Relaxed structures from a DFT study of the reaction N-H* + TiCl4 → N-TiCl3* + HCl (first ligand exchange) on AlN(10-10), with one NH2 on each top Al and one H on each top N

They can include metastable forms and reference structures, such as a clean host or a free molecule. Learned potentials proposed many of the starting structures, and made any amorphous part.

A slab (Al48Cl3H35N60Ti), relaxed in r2SCAN+rVV10 with the first 72 atoms held:
147
Lattice="10.556 0 0 -4.6852 8.7729 0 0 0 30" pbc="T T F"
H 1.182 0.505 6
H 3.919 1.971 6
H 6.657 3.428 6
H -1.161 4.895 6
H 1.577 6.352 6
H 4.315 7.818 6
H 2.739 0.37 6.476
H 5.476 1.83 6.475
H 8.215 3.294 6.476
H 0.396 4.754 6.476
H 3.135 6.218 6.476
H 5.872 7.679 6.476
N 1.778 0.233 6.77
N 4.515 1.695 6.77
N 7.253 3.156 6.771
N -0.566 4.62 6.77
N 2.173 6.081 6.771
N 4.91 7.544 6.77
H 8.093 1.277 7.665
H 0.274 2.738 7.665
H 3.012 4.201 7.665
H 5.75 5.662 7.665
H -2.068 7.125 7.665
H 0.67 8.586 7.665
Al 1.391 0.721 8.49
Al 4.128 2.183 8.49
Al 6.866 3.645 8.49
Al -0.952 5.107 8.49
Al 1.786 6.569 8.49
Al 4.524 8.031 8.49
N 8.298 0.921 8.607
N 0.48 2.384 8.607
N 3.218 3.846 8.607
N 5.956 5.308 8.607
N -1.863 6.77 8.607
N 0.875 8.232 8.607
N 3.023 0.95 9.423
N 5.761 2.412 9.423
N -2.057 3.875 9.423
N 0.681 5.337 9.423
N 3.418 6.799 9.423
N -4.4 8.261 9.423
Al 6.633 0.752 9.457
Al 9.371 2.214 9.457
Al 1.553 3.676 9.457
Al 4.29 5.138 9.457
Al 7.028 6.6 9.457
Al -0.79 8.062 9.457
Al 0.003 0.001 11.213
N 6.924 0.212 11.232
Al 2.741 1.463 11.213
N -0.894 1.674 11.232
Al 5.479 2.925 11.213
N 1.843 3.136 11.232
Al -2.339 4.387 11.213
N 4.581 4.598 11.232
Al 0.398 5.849 11.213
N -3.237 6.06 11.232
Al 3.136 7.311 11.213
N -0.499 7.522 11.232
Al 5.278 0.001 12.131
N 1.648 0.213 12.116
Al 8.016 1.463 12.131
N 4.386 1.676 12.116
Al 0.198 2.925 12.131
N 7.124 3.138 12.116
Al 2.936 4.387 12.131
N -0.694 4.6 12.116
Al 5.673 5.849 12.131
N 2.043 6.062 12.116
Al -2.145 7.311 12.131
N 4.781 7.524 12.116
Al 1.371 0.729 13.906
N 8.293 0.943 13.921
Al 4.106 2.195 13.903
N 0.477 2.405 13.915
Al 6.848 3.657 13.906
N 3.213 3.87 13.918
Al -0.972 5.12 13.908
N 5.952 5.33 13.919
Al 1.764 6.579 13.907
N -1.867 6.792 13.922
Al 4.505 8.042 13.905
N 0.87 8.253 13.92
Al 6.647 0.727 14.814
N 3.02 0.943 14.799
Al -1.165 2.195 14.814
N 5.757 2.402 14.803
Al 1.563 3.658 14.819
N -2.063 3.867 14.807
Al 4.307 5.12 14.818
N 0.672 5.335 14.811
Al -3.512 6.576 14.828
N 3.411 6.795 14.807
Al -0.776 8.04 14.825
N 6.147 8.25 14.803
Al 0 0.012 16.583
N 6.921 0.204 16.619
Al 2.72 1.489 16.574
N 9.664 1.668 16.6
Al 5.455 2.957 16.57
N 1.835 3.141 16.598
Al -2.34 4.417 16.587
N 4.583 4.605 16.602
Al 0.38 5.858 16.598
N -3.232 6.06 16.616
Al 3.131 7.319 16.587
N -0.489 7.526 16.621
N 1.672 0.18 17.402
N 4.392 1.669 17.422
N 7.127 3.126 17.411
N -0.676 4.555 17.443
N 2.048 6.045 17.429
N 4.791 7.505 17.442
Al 5.275 0.009 17.51
Al 8.025 1.455 17.475
Al 2.946 4.361 17.528
Al 0.217 2.882 17.56
Al 5.688 5.824 17.563
Al -2.131 7.291 17.563
H 1.455 0.588 18.326
H 4.171 2.045 18.359
H 6.962 3.354 18.394
H -0.88 4.954 18.375
H 1.999 6.295 18.423
H 4.614 7.817 18.403
N 0.571 2.259 19.225
N 3.182 3.808 19.239
N 8.239 1.113 19.272
N 5.916 5.499 19.328
N -1.833 6.684 19.252
N 0.748 8.487 19.385
H 4.071 4.086 19.641
H -2.685 6.27 19.634
H 0.627 7.508 19.632
H 8.788 1.844 19.734
H 1.435 2.501 19.691
H 4.651 0.213 19.808
H 0.04 1.65 19.827
H 6.219 4.659 19.803
H 2.493 4.07 19.934
H 5.343 6.011 19.988
H -1.422 7.23 19.995
Ti 7.142 0.447 20.56
Cl 2.933 6.933 20.579
Cl 5.715 2.245 20.889
Cl 8.253 0.807 22.463

A slab (Al48Cl3H35N60Ti), relaxed in r2SCAN+rVV10 with the first 72 atoms held:
147
Lattice="10.556 0 0 -4.6852 8.7729 0 0 0 30" pbc="T T F"
H 1.182 0.505 6
H 3.92 1.971 6
H 6.657 3.428 6
H -1.161 4.895 6
H 1.577 6.352 6
H 4.315 7.818 6
H 2.739 0.37 6.476
H 5.476 1.83 6.475
H 8.215 3.294 6.476
H 0.396 4.754 6.476
H 3.135 6.218 6.476
H 5.872 7.679 6.476
N 1.778 0.233 6.77
N 4.515 1.695 6.77
N 7.253 3.156 6.77
N -0.566 4.62 6.77
N 2.173 6.081 6.771
N 4.91 7.544 6.77
H 8.093 1.277 7.665
H 0.274 2.738 7.665
H 3.012 4.201 7.665
H 5.75 5.662 7.665
H -2.068 7.125 7.665
H 0.67 8.586 7.665
Al 1.391 0.721 8.49
Al 4.128 2.183 8.49
Al 6.866 3.645 8.49
Al -0.952 5.107 8.49
Al 1.786 6.569 8.49
Al 4.524 8.031 8.49
N 8.298 0.921 8.608
N 0.48 2.384 8.607
N 3.218 3.846 8.607
N 5.956 5.308 8.607
N -1.863 6.77 8.607
N 0.875 8.232 8.607
N 3.023 0.95 9.423
N 5.761 2.412 9.423
N -2.057 3.875 9.423
N 0.681 5.337 9.423
N 3.418 6.799 9.423
N -4.4 8.261 9.423
Al 6.633 0.752 9.457
Al 9.371 2.214 9.457
Al 1.553 3.676 9.457
Al 4.29 5.138 9.457
Al 7.028 6.6 9.457
Al -0.79 8.062 9.457
Al 0.003 0.001 11.213
N 6.924 0.212 11.232
Al 2.741 1.463 11.213
N -0.894 1.674 11.232
Al 5.479 2.925 11.213
N 1.844 3.136 11.232
Al -2.339 4.387 11.213
N 4.581 4.598 11.232
Al 0.398 5.849 11.213
N -3.237 6.06 11.232
Al 3.136 7.311 11.213
N -0.499 7.522 11.232
Al 5.278 0.001 12.131
N 1.648 0.214 12.116
Al 8.016 1.463 12.131
N 4.386 1.676 12.116
Al 0.198 2.925 12.131
N 7.124 3.138 12.116
Al 2.936 4.387 12.131
N -0.694 4.6 12.116
Al 5.673 5.849 12.131
N 2.043 6.062 12.116
Al -2.145 7.311 12.131
N 4.781 7.524 12.116
Al 1.371 0.731 13.906
N 8.294 0.942 13.918
Al 4.107 2.194 13.908
N 0.478 2.407 13.913
Al 6.846 3.658 13.905
N 3.213 3.868 13.92
Al -0.972 5.12 13.91
N 5.951 5.331 13.919
Al 1.764 6.58 13.907
N -1.866 6.793 13.924
Al 4.505 8.041 13.907
N 0.868 8.253 13.92
Al 6.647 0.729 14.811
N 3.015 0.941 14.809
Al -1.166 2.198 14.807
N 5.758 2.404 14.804
Al 1.565 3.658 14.821
N -2.067 3.868 14.807
Al 4.306 5.117 14.821
N 0.673 5.336 14.814
Al -3.512 6.577 14.828
N 3.41 6.792 14.804
Al -0.775 8.041 14.828
N -4.404 8.253 14.805
Al -0.008 0.02 16.58
N 6.922 0.205 16.606
Al 2.724 1.491 16.584
N -0.882 1.681 16.586
Al 5.462 2.953 16.577
N 1.834 3.137 16.603
Al -2.35 4.413 16.588
N 4.586 4.601 16.606
Al 0.384 5.867 16.6
N -3.233 6.061 16.617
Al 3.128 7.319 16.583
N -0.488 7.533 16.628
N 1.658 0.196 17.435
N 4.395 1.665 17.419
N 7.134 3.11 17.429
N -0.689 4.575 17.433
N 2.053 6.04 17.44
N 4.792 7.503 17.42
Al 5.287 0.016 17.516
Al 8.04 1.442 17.475
Al 0.208 2.915 17.545
Al 2.951 4.352 17.541
Al 5.685 5.831 17.561
Al -2.129 7.287 17.562
H 4.169 2.067 18.348
H 1.454 0.477 18.398
H 6.967 3.333 18.415
H -0.896 4.981 18.362
H 2.003 6.293 18.434
H 4.596 7.826 18.374
N 8.402 0.944 19.208
N 3.226 3.725 19.221
N 0.377 2.408 19.298
N 5.903 5.544 19.329
N -1.828 6.697 19.254
N 0.821 8.527 19.385
H 9.367 1.23 19.475
H 1.292 2.209 19.683
H 4.061 4.076 19.678
H -2.682 6.335 19.679
H 0.721 7.557 19.67
H 4.749 0.267 19.837
H 6.248 4.726 19.812
H 2.48 3.811 19.899
H -0.123 2.922 20.015
H 5.287 6.027 19.974
H -1.33 7.208 19.967
Ti 7.287 0.444 20.529
Cl 2.9 6.884 20.653
Cl 5.953 2.33 20.784
Cl 8.462 0.798 22.391

A slab (Al48Cl3H35N60Ti), relaxed in r2SCAN+rVV10 with the first 72 atoms held:
147
Lattice="10.556 0 0 -4.6852 8.7729 0 0 0 30" pbc="T T F"
H 1.182 0.505 6
H 3.919 1.971 6
H 6.657 3.428 6
H -1.161 4.895 6
H 1.577 6.352 6
H 4.315 7.818 6
H 2.739 0.37 6.476
H 5.476 1.83 6.475
H 8.215 3.294 6.476
H 0.396 4.754 6.476
H 3.135 6.218 6.476
H 5.872 7.679 6.476
N 1.778 0.233 6.77
N 4.515 1.695 6.77
N 7.253 3.156 6.771
N -0.566 4.62 6.77
N 2.173 6.081 6.771
N 4.91 7.544 6.77
H 8.093 1.277 7.665
H 0.274 2.738 7.665
H 3.012 4.201 7.665
H 5.75 5.662 7.665
H -2.068 7.125 7.665
H 0.67 8.586 7.665
Al 1.391 0.721 8.49
Al 4.128 2.183 8.49
Al 6.866 3.645 8.49
Al -0.952 5.107 8.49
Al 1.786 6.569 8.49
Al 4.524 8.031 8.49
N 8.298 0.921 8.607
N 0.48 2.384 8.607
N 3.218 3.846 8.607
N 5.956 5.308 8.607
N -1.863 6.77 8.607
N 0.875 8.232 8.607
N 3.023 0.95 9.423
N 5.761 2.412 9.423
N -2.057 3.875 9.423
N 0.681 5.337 9.423
N 3.418 6.799 9.423
N -4.4 8.261 9.423
Al 6.633 0.752 9.457
Al 9.371 2.214 9.457
Al 1.553 3.676 9.457
Al 4.29 5.138 9.457
Al 7.028 6.6 9.457
Al -0.79 8.062 9.457
Al 0.003 0.001 11.213
N 6.924 0.212 11.232
Al 2.741 1.463 11.213
N -0.894 1.674 11.232
Al 5.479 2.925 11.213
N 1.843 3.136 11.232
Al -2.339 4.387 11.213
N 4.581 4.598 11.232
Al 0.398 5.849 11.213
N -3.237 6.06 11.232
Al 3.136 7.311 11.213
N -0.499 7.522 11.232
Al 5.278 0.001 12.131
N 1.648 0.213 12.116
Al 8.016 1.463 12.131
N 4.386 1.676 12.116
Al 0.198 2.925 12.131
N 7.124 3.138 12.116
Al 2.936 4.387 12.131
N -0.694 4.6 12.116
Al 5.673 5.849 12.131
N 2.043 6.062 12.116
Al -2.145 7.311 12.131
N 4.781 7.524 12.116
Al 1.369 0.732 13.907
N 8.296 0.945 13.917
Al 4.111 2.196 13.904
N 0.473 2.404 13.92
Al 6.846 3.657 13.911
N 3.215 3.868 13.918
Al -0.973 5.119 13.905
N 5.95 5.33 13.922
Al 1.77 6.58 13.908
N -1.874 6.789 13.915
Al 4.504 8.042 13.908
N 0.872 8.253 13.916
Al 6.649 0.733 14.817
N 3.018 0.944 14.801
Al 9.382 2.192 14.821
N 5.752 2.406 14.808
Al 1.571 3.654 14.812
N -2.06 3.872 14.815
Al 4.306 5.114 14.831
N 0.674 5.325 14.801
Al 7.04 6.578 14.825
N 3.417 6.791 14.807
Al -0.778 8.04 14.804
N -4.407 8.257 14.818
Al 10.537 0.022 16.595
N 6.935 0.213 16.592
Al 2.747 1.482 16.577
N 9.656 1.679 16.619
Al 5.467 2.948 16.592
N 1.848 3.126 16.602
Al 8.199 4.409 16.595
N 4.573 4.595 16.618
Al 0.392 5.877 16.575
N -3.239 6.064 16.619
Al 3.125 7.33 16.587
N -0.515 7.514 16.58
N 1.658 0.205 17.428
N 4.407 1.645 17.431
N 7.137 3.121 17.425
N -0.676 4.581 17.447
N 2.05 6.045 17.412
N 4.793 7.506 17.45
Al 0.215 2.914 17.478
Al -2.133 7.303 17.51
Al 0.617 8.729 17.525
Al 7.997 1.446 17.555
Al 2.932 4.378 17.563
Al 5.68 5.814 17.57
H 1.615 0.471 18.416
H 4.244 1.858 18.422
H 6.904 3.519 18.353
H -0.727 4.879 18.431
H 1.827 6.413 18.352
H 4.627 7.821 18.411
N 5.927 5.166 19.248
N 0.848 8.112 19.186
N 8.284 1.009 19.316
N 0.28 2.417 19.349
N 3.012 4.036 19.321
N -2.019 6.97 19.354
H 7.731 0.213 19.637
H -0.472 1.726 19.559
H 5.079 4.749 19.632
H -2.086 5.994 19.628
H 1.172 2.046 19.694
H 3.291 3.204 19.822
H -2.776 7.444 19.842
H 0.118 3.249 19.932
H 8.037 1.731 19.989
H 2.539 4.646 19.977
H 6.386 5.652 20.003
Cl 3.005 0.906 20.528
Ti -0.208 7.725 20.459
Cl 0.072 5.329 20.724
Cl 0.843 8.245 22.392
